Relaxed surfaces of Sc3CoSi2 (Pnma)

Miller indices refer to the conventional cell with roughly a = 10.7 Å, b = 4.0 Å, c = 10.1 Å. A slab's termination, or an adsorbate's site, needn't be the most stable one. Unless it was free, the lattice is the bulk crystal's, which may come from another functional.

A (101) slab (8 Co, 24 Sc and 16 Si atoms, net moment 2.9 μB), relaxed in r2SCAN:
48
Lattice="4.0194 0 0 0 14.5818 0 0 0 28.9671" pbc="T T F"
Sc 1.005 3.721 7.529
Sc 3.015 0.764 7.864
Si 3.015 5.289 8.659
Sc 1.005 7.169 8.69
Si 3.015 12.802 8.757
Co 3.015 2.948 9.046
Sc 1.005 10.718 9.271
Si 1.005 1.733 9.378
Si 3.015 8.89 9.667
Sc 1.005 4.25 10.429
Sc 1.005 13.611 10.387
Co 1.005 8.366 10.843
Co 3.015 11.756 10.752
Sc 3.015 1.323 11.269
Sc 3.015 6.632 11.397
Si 1.005 11.333 11.99
Si 3.015 3.855 12.247
Sc 3.015 9.493 12.33
Co 1.005 2.667 12.702
Si 1.005 0.339 13.066
Si 1.005 7.663 13.101
Sc 3.015 12.946 13.143
Sc 1.005 4.873 13.93
Sc 3.015 1.97 14.272
Sc 1.005 10.379 14.695
Sc 3.015 7.475 15.037
Sc 1.005 13.984 15.824
Si 3.015 4.685 15.866
Si 3.015 12.01 15.902
Co 3.015 9.681 16.265
Sc 1.005 2.855 16.637
Si 1.005 8.493 16.72
Si 3.015 1.015 16.978
Sc 1.005 5.717 17.57
Sc 1.005 11.025 17.698
Co 3.015 3.983 18.124
Co 1.005 0.593 18.215
Sc 3.015 8.099 18.538
Sc 3.015 13.319 18.58
Si 1.005 3.458 19.3
Si 3.015 10.615 19.589
Sc 3.015 1.631 19.696
Co 1.005 9.4 19.921
Si 1.005 14.128 20.21
Sc 3.015 5.18 20.277
Si 1.005 7.06 20.308
Sc 1.005 11.584 21.103
Sc 3.015 8.627 21.439

A (102) slab (12 Co, 36 Sc and 24 Si atoms, net moment 3.5 μB), relaxed in r2SCAN with the first 41 atoms held:
72
Lattice="4.0194 0 0 0 23.5795 0 0 0 30.6137" pbc="T T F"
Si 1.005 19.852 11.789
Sc 1.005 15.026 11.945
Co 1.005 22.193 12.035
Si 3.015 23.483 12.044
Sc 3.015 2.783 12.155
Co 1.005 4.567 12.162
Co 3.015 7.923 13.183
Sc 1.005 9.707 13.19
Si 1.005 12.587 13.302
Co 3.015 13.877 13.31
Sc 3.015 21.044 13.4
Si 3.015 16.218 13.556
Sc 3.015 5.244 13.902
Sc 1.005 0.339 13.962
Si 1.005 3.24 14.107
Sc 1.005 18.085 14.095
Si 1.005 7.095 14.173
Sc 3.015 11.596 14.889
Sc 1.005 14.766 14.952
Sc 3.015 8.277 15.746
Si 3.015 19.267 15.668
Si 3.015 23.122 15.734
Sc 3.015 2.444 15.879
Sc 1.005 21.117 15.939
Si 1.005 10.143 16.285
Sc 1.005 5.318 16.441
Co 1.005 12.485 16.53
Si 3.015 13.775 16.539
Sc 3.015 16.654 16.651
Co 1.005 18.439 16.657
Sc 1.005 -0.001 17.685
Co 3.015 21.795 17.679
Si 1.005 2.879 17.797
Co 3.015 4.169 17.806
Sc 3.015 11.336 17.895
Si 3.015 6.51 18.052
Sc 3.015 19.116 18.397
Sc 1.005 14.21 18.458
Sc 1.005 8.377 18.591
Si 1.005 17.112 18.602
Si 1.005 20.967 18.668
Sc 1.005 1.21 7.595
Si 1.005 22.415 8.821
Co 3.015 23.576 8.768
Si 3.015 2.338 9.123
Sc 1.005 4.127 9.714
Sc 3.015 21.292 10.292
Sc 1.005 0.923 10.51
Si 3.015 5.423 11.176
Sc 1.005 7.287 11.383
Si 3.015 9.395 11.439
Sc 3.015 18.027 11.448
Sc 3.015 12.141 11.507
Sc 3.015 1.935 19.398
Sc 1.005 5.012 19.479
Sc 1.005 11.403 20.083
Sc 3.015 22.258 20.126
Si 3.015 13.351 20.171
Sc 3.015 16.151 20.195
Si 3.015 9.605 20.332
Si 1.005 0.438 20.777
Sc 3.015 6.926 21.022
Co 1.005 2.786 21.102
Si 3.015 4.043 21.133
Co 1.005 8.866 21.172
Co 3.015 11.688 21.855
Sc 1.005 13.595 22.015
Sc 3.015 1.602 22.325
Si 1.005 7.255 22.807
Si 1.005 10.953 22.765
Sc 1.005 4.54 22.873
Sc 3.015 9.163 23.184

A (001) slab (8 Co, 24 Sc and 16 Si atoms, net moment 3.4 μB), relaxed in r2SCAN:
48
Lattice="4.0194 0 0 0 10.6984 0 0 0 33.6105" pbc="T T F"
Sc 3.015 7.821 7.806
Si 3.015 10.513 8.14
Sc 1.005 4.955 8.263
Sc 1.005 1.587 8.36
Co 1.005 9.537 8.695
Si 3.015 3.381 9.231
Si 1.005 7.366 9.608
Co 3.015 1.263 10.328
Sc 3.015 9.092 10.468
Si 1.005 0.188 10.815
Sc 3.015 5.829 10.803
Sc 1.005 2.93 11.194
Sc 1.005 8.227 12.534
Si 1.005 5.441 12.717
Sc 3.015 0.571 12.904
Co 3.015 6.622 13.257
Sc 3.015 3.866 13.622
Si 1.005 1.974 14.242
Si 3.015 8.708 14.363
Sc 1.005 6.782 15.093
Co 1.005 4.01 15.462
Sc 1.005 10.149 15.658
Si 3.015 5.182 16.023
Sc 3.015 2.388 16.215
Sc 3.015 7.738 17.395
Si 3.015 10.531 17.587
Sc 1.005 4.799 17.953
Co 1.005 9.36 18.149
Sc 1.005 1.433 18.517
Si 3.015 3.359 19.248
Si 1.005 7.323 19.368
Sc 3.015 9.216 19.988
Co 3.015 1.273 20.354
Sc 3.015 5.92 20.706
Si 1.005 0.092 20.894
Sc 1.005 2.878 21.076
Sc 1.005 8.28 22.416
Sc 3.015 0.479 22.807
Si 1.005 5.537 22.796
Sc 3.015 3.743 23.143
Co 3.015 6.612 23.283
Si 1.005 2.017 24.003
Si 3.015 8.73 24.38
Co 1.005 4.187 24.915
Sc 1.005 6.936 25.251
Sc 1.005 10.305 25.348
Si 3.015 5.164 25.471
Sc 3.015 2.472 25.804

A (201) slab (12 Co, 36 Sc and 24 Si atoms, net moment 4.9 μB), relaxed in r2SCAN:
72
Lattice="4.0194 0 0 0 22.5199 0 0 0 30.2102" pbc="T T F"
Si 3.015 1.377 7.626
Sc 1.005 21.921 8.647
Sc 3.015 4.913 8.846
Sc 1.005 2.429 8.959
Si 3.015 7.556 9.104
Sc 1.005 14.677 9.317
Sc 1.005 18.359 9.314
Co 1.005 6.503 9.53
Si 3.015 20.352 9.681
Co 3.015 0.703 9.785
Si 3.015 16.533 9.863
Sc 1.005 8.954 10.36
Sc 3.015 11.869 10.704
Si 1.005 4.542 10.826
Co 3.015 14.418 10.97
Co 1.005 20.18 10.954
Si 1.005 0.776 11.117
Sc 3.015 2.69 11.625
Sc 3.015 6.378 11.593
Si 1.005 13.384 11.722
Sc 1.005 16.128 11.872
Sc 3.015 18.709 12.016
Sc 3.015 21.696 12.07
Si 3.015 9.443 12.221
Si 1.005 20.221 13.329
Sc 1.005 11.078 13.41
Sc 1.005 8.02 13.693
Sc 3.015 13.642 13.659
Si 3.015 16.364 13.711
Sc 1.005 4.44 13.814
Sc 1.005 0.75 13.957
Si 3.015 6.252 14.403
Si 3.015 2.644 14.538
Co 3.015 9.815 14.55
Co 1.005 15.379 14.53
Sc 1.005 17.865 14.978
Sc 3.015 20.646 15.232
Co 3.015 0.612 15.68
Co 1.005 6.176 15.66
Si 1.005 13.348 15.672
Si 1.005 9.739 15.807
Sc 3.015 15.242 16.254
Sc 3.015 11.551 16.397
Sc 3.015 7.972 16.518
Si 1.005 22.147 16.499
Sc 1.005 2.35 16.551
Sc 3.015 4.914 16.8
Si 3.015 18.291 16.881
Si 1.005 6.548 17.99
Sc 1.005 16.815 18.14
Sc 1.005 19.802 18.195
Sc 3.015 22.383 18.338
Si 3.015 2.607 18.489
Sc 1.005 9.614 18.617
Sc 1.005 13.302 18.585
Si 3.015 15.215 19.094
Co 1.005 1.573 19.24
Co 3.015 18.331 19.256
Si 3.015 11.449 19.384
Sc 1.005 4.122 19.506
Sc 3.015 7.038 19.85
Si 1.005 21.979 20.348
Co 1.005 15.288 20.425
Si 1.005 18.159 20.529
Co 3.015 9.488 20.68
Sc 3.015 1.315 20.894
Sc 3.015 20.152 20.897
Si 1.005 8.435 21.106
Sc 3.015 13.563 21.252
Sc 1.005 11.078 21.365
Sc 3.015 16.59 21.563
Si 1.005 14.615 22.584
